Relaxed surfaces of YPtSi3 (I4mm)

Miller indices refer to the conventional cell with roughly a = 4.2 Å, c = 9.6 Å. A slab's termination, or an adsorbate's site, needn't be the most stable one. Unless it was free, the lattice is the bulk crystal's, which may come from another functional.

A (100) slab (6 Pt, 18 Si and 6 Y atoms), relaxed in r2SCAN:
30
Lattice="4.2511 0 0 0 9.5618 0 0 0 25.9277" pbc="T T F"
Si 2.126 0.957 7.585
Si 0 2.263 7.593
Si 0 7.1 7.655
Pt 2.126 8.163 7.782
Y 2.126 4.79 7.952
Si 2.126 2.243 9.718
Y 0 0.019 9.782
Pt 0 3.342 9.833
Si 0 5.702 9.784
Si 2.126 7.024 9.792
Si 2.126 0.937 11.903
Si 0 2.226 11.93
Y 2.126 4.742 11.941
Si 0 7.021 11.881
Pt 2.126 8.137 11.881
Si 2.126 2.24 14.047
Pt 0 3.356 14.046
Si 0 5.718 14.025
Si 2.126 7.007 13.998
Y 0 9.523 13.986
Si 2.126 0.921 16.144
Si 0 2.243 16.136
Y 2.126 4.8 16.146
Pt 2.126 8.123 16.095
Si 0 7.024 16.21
Y 0 0.009 17.976
Pt 0 3.382 18.145
Si 2.126 2.319 18.273
Si 0 5.738 18.343
Si 2.126 7.044 18.335

A (112) slab (6 Pt, 18 Si and 6 Y atoms), relaxed in r2SCAN with the first 10 atoms held:
30
Lattice="5.6474 0 0 0 6.0119 0 0 0 29.2776" pbc="T T F"
Pt 5.303 0 12.74
Si 3.55 1.503 13.413
Si 3.55 4.509 13.413
Y 0.839 3.006 13.484
Si 1.65 0 13.993
Pt 3.703 3.006 15.284
Y 4.887 0 16.029
Si 1.95 1.503 15.958
Si 1.95 4.509 15.958
Si 0.05 3.006 16.538
Pt 2.697 0 8.06
Si 1.103 1.764 8.122
Si 1.103 4.247 8.122
Si 4.952 0 8.632
Y 3.949 3.006 8.602
Pt 1.239 3.006 10.291
Si 5.223 1.391 10.783
Si 5.223 4.621 10.783
Y 2.436 0 10.926
Si 3.263 3.006 11.473
Pt 2.074 0 17.826
Si 0.338 1.533 18.525
Si 0.338 4.479 18.525
Y 3.329 3.006 18.553
Si 4.085 0 19.111
Pt 0.537 3.006 20.434
Y 1.698 0 20.887
Si 4.392 1.456 21.12
Si 4.392 4.555 21.12
Si 2.619 3.006 21.587

A (101) slab (4 Pt, 12 Si and 4 Y atoms), relaxed in r2SCAN with the first 8 atoms held:
20
Lattice="4.2511 0 0 -2.1255 5.2321 0 0 0 29.8126" pbc="T T F"
Si 2.126 0.327 12.451
Pt 0 1.355 12.909
Si 0 3.508 13.866
Si 2.126 4.695 14.394
Y 2.126 1.769 15.419
Si 0 3.832 16.336
Pt 2.126 4.86 16.793
Si 0 1.781 17.75
Y 2.126 5.174 8.091
Si 2.126 2.066 8.477
Pt 0 3.046 9.015
Si 0 5.199 10.013
Si 0 1.225 10.539
Y 2.126 3.47 11.588
Si 2.126 2.977 18.264
Y 2.126 0.095 19.244
Si 0 2.218 20.267
Pt 2.126 3.213 20.611
Si 0 0.134 21.564
Si 2.126 1.302 22.099

A (110) slab (5 Pt, 15 Si and 5 Y atoms), relaxed in r2SCAN with the first 10 atoms held:
25
Lattice="5.6474 0 0 -2.4474 5.0895 0 0 0 28.8268" pbc="T T F"
Si 2.703 0.076 12.159
Si 4.303 2.621 12.159
Y 5.639 0.005 13.662
Si 2.402 2.04 13.662
Pt 0.408 3.294 13.662
Si 2.703 0.076 15.165
Si 4.303 2.621 15.165
Pt 4.456 0.749 16.668
Y 1.592 2.55 16.668
Si -1.645 4.585 16.668
Si 2.458 2.005 7.439
Y -2.382 5.048 7.948
Pt 0.552 3.204 7.961
Si 2.772 0.19 8.975
Si 4.23 2.509 8.975
Pt 4.443 0.757 10.656
Y 1.59 2.551 10.684
Si -1.625 4.572 10.65
Si 2.696 0.115 18.165
Si 4.265 2.61 18.165
Pt 0.353 3.329 19.63
Y -2.384 5.049 19.564
Si 2.304 2.102 19.675
Si 2.982 0.261 20.978
Si 4.257 2.289 20.978
